Relaxed structures from a DFT study of these cases:
- the open step along [11-2] on the (111) surface of NiSi2; fluorite structure, unreconstructed, terrace ending in a whole Si-Ni-Si layer, one layer high, from the vicinal (132) surface with terraces 7.6 Å wide
- the (132) surface of NiSi2; fluorite structure, unreconstructed, terrace ending in a whole Si-Ni-Si layer, vicinal to (111)

They can include metastable forms, forms that only their symmetry keeps from distorting, and reference structures, such as a clean host or a free molecule. Many lattices were held, and may come from another functional.

A slab (22 Ni and 46 Si atoms), relaxed in PBEsol:
68
Lattice="6.6035 0 0 -2.2012 8.236 0 0 0 28.6" pbc="T T F"
Si 2.773 6.407 6.233
Si -0.511 8.17 6.836
Si 3.898 4.02 6.854
Ni 4.96 6.104 6.877
Si 0.623 5.865 7.337
Si 4.968 1.86 7.466
Ni 1.698 8.021 7.539
Si 1.756 3.581 8
Si 3.904 7.711 8.131
Ni 0.593 1.536 8.168
Si 2.782 1.241 8.896
Si 4.987 5.262 8.937
Ni 3.89 3.249 9.108
Si -0.499 2.951 9.611
Ni 0.616 5.013 9.606
Si 1.668 7.091 9.596
Si 0.574 0.633 10.3
Ni 3.875 6.798 10.336
Si 2.767 4.736 10.362
Si -0.523 6.472 11.027
Ni 2.754 0.29 11.073
Si 3.875 2.336 11.132
Si 4.967 0.011 11.761
Ni -0.517 2.056 11.815
Si 0.58 4.121 11.754
Si 1.671 1.762 12.517
Ni 2.763 3.828 12.535
Si 3.859 5.891 12.482
Si 4.964 3.527 13.229
Ni -0.546 5.585 13.199
Si 0.546 7.645 13.216
Si 1.649 5.304 13.926
Ni 2.747 7.365 13.919
Si 6.059 1.179 13.96
Si -1.657 7.057 14.64
Ni 1.656 0.871 14.681
Si 2.753 2.932 14.674
Si 3.856 0.591 15.384
Ni 4.948 2.651 15.401
Si -0.562 4.709 15.371
Si 0.544 2.345 16.118
Ni 1.639 4.407 16.065
Si 2.731 6.474 16.083
Si 3.823 4.115 16.846
Ni 4.919 6.179 16.785
Si -0.565 8.225 16.839
Si 0.528 5.9 17.468
Ni 1.648 7.946 17.527
Si 4.925 1.764 17.573
Si 1.635 3.5 18.238
Ni 0.527 1.438 18.264
Si 3.828 7.603 18.3
Si 2.734 1.145 19.004
Ni 3.786 3.222 18.994
Si 4.901 5.285 18.989
Ni 0.512 4.987 19.492
Si -0.585 2.974 19.663
Si 1.62 6.995 19.704
Ni 3.809 6.7 20.432
Si 0.498 0.525 20.469
Si 2.647 4.655 20.6
Ni 2.705 0.215 21.061
Si -0.566 6.376 21.134
Si 3.779 2.371 21.263
Ni -0.557 2.132 21.723
Si 0.505 4.216 21.746
Si 4.914 0.066 21.764
Si 1.629 1.829 22.367

A slab (16 Ni and 34 Si atoms), relaxed in PBEsol:
50
Lattice="6.6035 0 0 -2.2012 8.236 0 0 0 24.2" pbc="T T F"
Si 1.649 3.497 6.185
Si 2.776 1.106 6.815
Ni 3.839 3.181 6.824
Si 4.977 5.244 6.779
Si -0.498 2.947 7.294
Si 1.649 7.174 7.425
Ni 0.583 5.101 7.506
Si 0.636 0.657 7.963
Si 2.793 4.783 8.096
Ni 3.883 6.85 8.106
Si 3.869 2.341 8.891
Si -0.538 6.549 8.859
Ni 2.766 0.329 9.065
Si 4.986 0.022 9.553
Ni -0.507 2.092 9.556
Si 0.558 4.164 9.559
Si 3.871 5.928 10.243
Si 1.641 1.809 10.325
Ni 2.767 3.86 10.305
Si 4.971 3.541 11.005
Ni -0.555 5.596 11.038
Si 0.557 7.638 11.086
Si 6.061 1.184 11.699
Si 1.656 5.296 11.745
Ni 2.777 7.345 11.723
Ni 1.625 0.891 12.477
Si 2.746 2.94 12.455
Si -1.659 7.052 12.501
Si 3.845 0.598 13.114
Ni 4.957 2.64 13.162
Si -0.569 4.695 13.195
Ni 1.635 4.376 13.895
Si 2.762 6.427 13.875
Si 0.531 2.308 13.957
Si 3.844 4.072 14.641
Ni 4.909 6.144 14.644
Si -0.584 8.214 14.647
Ni 1.636 7.907 15.135
Si 4.94 1.687 15.341
Si 0.533 5.895 15.309
Ni 0.519 1.386 16.094
Si 1.609 3.453 16.104
Si 3.766 7.579 16.237
Ni 3.819 3.135 16.694
Si 2.753 1.062 16.775
Si 4.901 5.289 16.906
Si -0.575 2.992 17.421
Ni 0.564 5.055 17.376
Si 1.627 7.13 17.385
Si 2.753 4.739 18.015

A slab (23 Ni and 46 Si atoms), relaxed in PBEsol:
69
Lattice="6.6035 0 0 -2.2012 8.236 0 0 0 27.9" pbc="T T F"
Si 2.309 3.192 6.122
Ni 3.404 5.244 6.204
Si 4.409 7.338 6.175
Si 3.297 0.987 6.74
Si -1.015 5.012 6.793
Ni 0.004 7.124 6.861
Si 0.069 2.77 7.293
Si 2.219 6.827 7.332
Ni 5.532 0.717 7.482
Si 1.114 0.373 8.175
Si 3.347 4.4 8.224
Ni 2.209 2.39 8.367
Si 4.435 2.098 8.908
Si 0.019 6.195 8.898
Ni -1.069 4.141 9.008
Ni 2.227 5.926 9.617
Si 3.316 7.989 9.564
Si 1.103 3.863 9.658
Si 4.408 5.621 10.348
Si 2.214 1.476 10.405
Ni -1.099 7.661 10.359
Si 1.113 7.368 11.047
Ni 4.423 1.171 11.095
Si 5.526 3.227 11.091
Si 0.013 0.896 11.788
Ni 1.118 2.965 11.843
Si 2.212 5.02 11.771
Si 3.318 2.65 12.519
Ni 4.407 4.709 12.509
Si -1.102 6.767 12.499
Si 4.405 0.291 13.236
Si -0.005 4.422 13.24
Ni 1.095 6.478 13.219
Si 3.296 6.178 13.928
Ni 0 0 13.95
Si 1.106 2.058 13.972
Ni 3.308 1.758 14.681
Si 4.407 3.814 14.66
Si -0.003 7.945 14.664
Si 5.505 1.469 15.401
Ni -0.004 3.527 15.391
Si 1.084 5.586 15.381
Si 2.19 3.216 16.129
Ni 3.284 5.271 16.057
Si 4.389 7.34 16.112
Si -1.124 5.009 16.809
Ni -0.021 7.065 16.805
Si 3.289 0.868 16.853
Ni 5.501 0.575 17.541
Si 2.189 6.76 17.495
Si -0.005 2.615 17.552
Si 3.299 4.373 18.242
Si 1.086 0.247 18.336
Ni 2.176 2.31 18.283
Ni 5.471 4.095 18.892
Si 4.383 2.041 19.002
Si -0.033 6.137 18.992
Ni 2.194 5.845 19.533
Si 1.055 3.836 19.676
Si 3.288 7.863 19.725
Ni -1.13 7.518 20.418
Si 2.183 1.409 20.568
Si 4.333 5.466 20.607
Ni 4.398 1.112 21.039
Si 5.417 3.224 21.107
Si 1.105 7.249 21.16
Si -0.007 0.898 21.725
Ni 0.999 2.992 21.696
Si 2.093 5.044 21.778

A slab (17 Ni and 34 Si atoms), relaxed in PBEsol:
51
Lattice="6.6035 0 0 -2.2012 8.236 0 0 0 23.5" pbc="T T F"
Si 1.231 0.272 6.066
Si 3.313 4.419 6.12
Ni 2.312 2.325 6.156
Si 0.006 6.292 6.686
Si 4.493 2.091 6.75
Ni -1.089 4.196 6.809
Si 1.127 3.906 7.292
Si 3.383 8.08 7.262
Ni 2.244 6.031 7.429
Si 4.426 5.68 8.131
Si 2.251 1.477 8.177
Ni -1.08 7.701 8.308
Si 5.524 3.266 8.852
Si 1.142 7.405 8.865
Ni 4.434 1.22 8.963
Si 2.223 5.056 9.514
Si 0.003 0.932 9.602
Ni 1.126 3.002 9.568
Si 3.301 2.69 10.315
Ni 4.407 4.725 10.317
Si -1.082 6.768 10.343
Si 4.41 0.288 11.043
Si 0.012 4.423 11.027
Ni 1.125 6.464 11.04
Si 1.095 2.069 11.728
Ni 0 0 11.75
Si 3.308 6.167 11.772
Ni 3.277 1.772 12.46
Si 4.39 3.813 12.473
Si -0.008 7.947 12.457
Si 5.485 1.468 13.157
Ni -0.004 3.511 13.183
Si 1.101 5.546 13.185
Ni 3.276 5.234 13.932
Si 4.399 7.304 13.898
Si 2.179 3.18 13.986
Ni -0.032 7.016 14.537
Si 3.261 0.831 14.635
Si -1.121 4.97 14.648
Ni 5.483 0.535 15.192
Si 2.151 6.759 15.323
Si -0.024 2.556 15.369
Ni 2.158 2.205 16.071
Si 1.019 0.156 16.238
Si 3.275 4.329 16.208
Ni 5.491 4.04 16.691
Si -0.091 6.145 16.75
Si 4.396 1.944 16.814
Ni 2.091 5.911 17.344
Si 1.089 3.817 17.38
Si 3.171 7.964 17.434

A slab (24 Ni and 46 Si atoms), relaxed in PBEsol:
70
Lattice="6.6035 0 0 -2.2012 8.236 0 0 0 28.6" pbc="T T F"
Ni 1.933 4.552 6.224
Si 2.835 6.569 6.168
Si 4.028 4.027 6.814
Si -0.486 8.196 6.826
Ni -1.604 6.162 6.85
Si 0.614 5.948 7.379
Si 5.005 1.868 7.459
Ni 1.727 8.052 7.537
Ni 0.604 1.506 8.193
Si 1.75 3.528 8.161
Si 3.927 7.705 8.152
Si 2.808 1.247 8.894
Si 5.002 5.285 8.904
Ni 3.906 3.266 9.083
Si -0.489 2.954 9.606
Ni 0.605 5.026 9.629
Si 1.687 7.093 9.593
Si 0.585 0.622 10.318
Ni 3.884 6.791 10.34
Si 2.775 4.742 10.358
Si -0.522 6.478 11.043
Ni 2.767 0.298 11.067
Si 3.887 2.344 11.12
Si 4.975 0.015 11.761
Ni -0.506 2.065 11.804
Si 0.578 4.13 11.769
Si 1.678 1.763 12.514
Ni 2.766 3.828 12.527
Si 3.865 5.89 12.487
Si 4.968 3.529 13.221
Ni -0.543 5.589 13.218
Si 0.55 7.648 13.215
Si 1.653 5.301 13.93
Ni 2.749 7.366 13.919
Si 6.062 1.18 13.951
Si -1.659 7.056 14.649
Ni 1.653 0.87 14.681
Si 2.749 2.935 14.67
Si 3.852 0.588 15.385
Ni 4.946 2.647 15.382
Si -0.566 4.707 15.379
Si 0.537 2.346 16.113
Ni 1.637 4.408 16.073
Si 2.725 6.473 16.086
Si 3.824 4.106 16.831
Ni 4.908 6.171 16.796
Si -0.573 8.221 16.839
Si 0.516 5.892 17.48
Ni 1.636 7.938 17.533
Si 4.924 1.758 17.557
Si 1.627 3.494 18.242
Ni 0.518 1.445 18.26
Si 3.817 7.614 18.282
Si 2.716 1.143 19.007
Ni 3.798 3.21 18.971
Si 4.891 5.282 18.994
Ni 0.497 4.97 19.517
Si -0.6 2.951 19.696
Si 1.594 6.989 19.706
Si 0.475 0.531 20.448
Si 2.652 4.708 20.439
Ni 3.799 6.73 20.407
Ni 2.675 0.184 21.063
Si -0.602 6.368 21.141
Si 3.789 2.288 21.221
Ni 6.006 2.074 21.75
Si 4.889 0.04 21.774
Si 0.374 4.209 21.786
Si 1.567 1.667 22.432
Ni 2.47 3.684 22.376

A slab (17 Ni and 32 Si atoms), relaxed in PBEsol:
49
Lattice="6.6035 0 0 -2.2012 8.236 0 0 0 23.5" pbc="T T F"
Si 3.329 4.508 6.109
Ni 2.402 2.493 6.192
Si 4.509 1.992 6.781
Ni 5.499 4.109 6.802
Si 0.009 6.154 6.759
Si 1.111 3.907 7.358
Si 3.297 8.058 7.428
Ni 2.231 6.002 7.482
Si 2.242 1.483 8.137
Si 4.432 5.654 8.105
Ni -1.098 7.7 8.155
Si 1.114 7.43 8.844
Si 5.512 3.242 8.863
Ni 4.4 1.233 9.046
Si 2.213 5.038 9.541
Si 0.009 0.907 9.574
Ni 1.111 2.982 9.612
Si 3.288 2.701 10.347
Ni 4.405 4.744 10.296
Si -1.097 6.8 10.277
Si -0.008 4.418 11.043
Ni 1.1 6.466 11.002
Si 4.404 0.286 11.076
Si 1.105 2.06 11.749
Ni 0 0 11.75
Si 3.297 6.176 11.751
Si -0.002 7.95 12.424
Ni 3.302 1.77 12.498
Si 4.41 3.818 12.457
Si 5.499 1.436 13.223
Ni -0.002 3.492 13.204
Si 1.115 5.535 13.153
Ni 3.291 5.254 13.888
Si 4.394 7.329 13.926
Si 2.189 3.198 13.959
Ni 0.002 7.003 14.454
Si -1.11 4.994 14.637
Si 3.288 0.806 14.656
Ni 5.5 0.536 15.345
Si -0.03 2.582 15.395
Si 2.16 6.753 15.363
Ni 2.171 2.234 16.018
Si 1.105 0.178 16.072
Si 3.291 4.329 16.142
Si 4.393 2.082 16.741
Ni -1.096 4.127 16.698
Si -0.106 6.244 16.719
Ni 2 5.743 17.308
Si 1.073 3.728 17.391
